Relaxed structures: In0.1875Ga0.8125Sb/AlSb on In0.25Al0.75Sb(001)

Each layer is strained to the substrate's lattice, and an alloy is one quasirandom cell.

A superlattice of the two layers (Al24Ga20In4Sb48), relaxed in r2SCAN:
96
Lattice="8.8459 0 0 0 8.8459 0 0 0 36.6106" pbc="T T T"
Ga 4.423 0 0.748
Ga 4.423 4.423 0.748
In 0 0 0.797
Ga 0 4.423 0.791
Sb 2.239 4.423 2.279
Sb 6.607 4.423 2.279
Sb 2.326 0 2.354
Sb 6.52 0 2.354
Ga 2.271 2.229 3.814
Ga 6.575 2.229 3.814
Ga 2.271 6.617 3.814
Ga 6.575 6.617 3.814
Sb 0 2.211 5.205
Sb 0 6.635 5.205
Sb 4.423 2.224 5.408
Sb 4.423 6.621 5.408
In 0 0 6.908
Ga 4.423 0 6.924
In 0 4.423 6.905
Ga 4.423 4.423 6.915
Sb 2.298 0 8.524
Sb 6.548 0 8.524
Sb 2.313 4.423 8.499
Sb 6.533 4.423 8.499
Ga 2.264 2.228 10.007
Ga 6.582 2.228 10.007
Ga 2.264 6.618 10.007
Ga 6.582 6.618 10.007
Sb 0 2.297 11.428
Sb 0 6.549 11.428
Sb 4.423 2.211 11.578
Sb 4.423 6.635 11.578
In 0 0 13.031
Ga 0 4.423 13.022
Ga 4.423 0 13.08
Ga 4.423 4.423 13.072
Sb 2.289 0 14.642
Sb 6.557 0 14.642
Sb 2.203 4.423 14.558
Sb 6.643 4.423 14.558
Ga 2.224 2.232 16.096
Ga 6.621 2.232 16.096
Ga 2.224 6.614 16.096
Ga 6.622 6.614 16.096
Sb 0 2.214 17.588
Sb 4.423 2.234 17.617
Sb 0 6.632 17.588
Sb 4.423 6.612 17.617
Al 0 0 19.102
Al 4.423 0 19.108
Al 0 4.423 19.109
Al 4.423 4.423 19.148
Sb 2.209 0 20.629
Sb 6.637 0 20.629
Sb 2.201 4.423 20.645
Sb 6.645 4.423 20.645
Al 2.208 2.208 22.158
Al 6.638 2.208 22.158
Al 2.208 6.638 22.158
Al 6.638 6.638 22.158
Sb 0 2.209 23.681
Sb 4.423 2.211 23.674
Sb 0 6.637 23.681
Sb 4.423 6.635 23.674
Al 0 0 25.2
Al 4.423 0 25.196
Al 0 4.423 25.199
Al 4.423 4.423 25.196
Sb 2.211 0 26.716
Sb 6.635 0 26.716
Sb 2.212 4.423 26.72
Sb 6.634 4.423 26.72
Al 2.21 2.208 28.238
Al 6.635 2.208 28.238
Al 2.21 6.637 28.238
Al 6.635 6.637 28.238
Sb 0 2.209 29.761
Sb 4.423 2.202 29.753
Sb 0 6.637 29.761
Sb 4.423 6.644 29.753
Al 0 0 31.288
Al 4.423 0 31.291
Al 0 4.423 31.278
Al 4.423 4.423 31.251
Sb 2.208 0 32.816
Sb 6.637 0 32.816
Sb 2.228 4.423 32.777
Sb 6.618 4.423 32.777
Al 2.224 2.23 34.317
Al 6.622 2.23 34.317
Al 2.224 6.616 34.317
Al 6.622 6.616 34.317
Sb 0 2.303 35.802
Sb 0 6.543 35.802
Sb 4.423 2.213 35.851
Sb 4.423 6.633 35.851
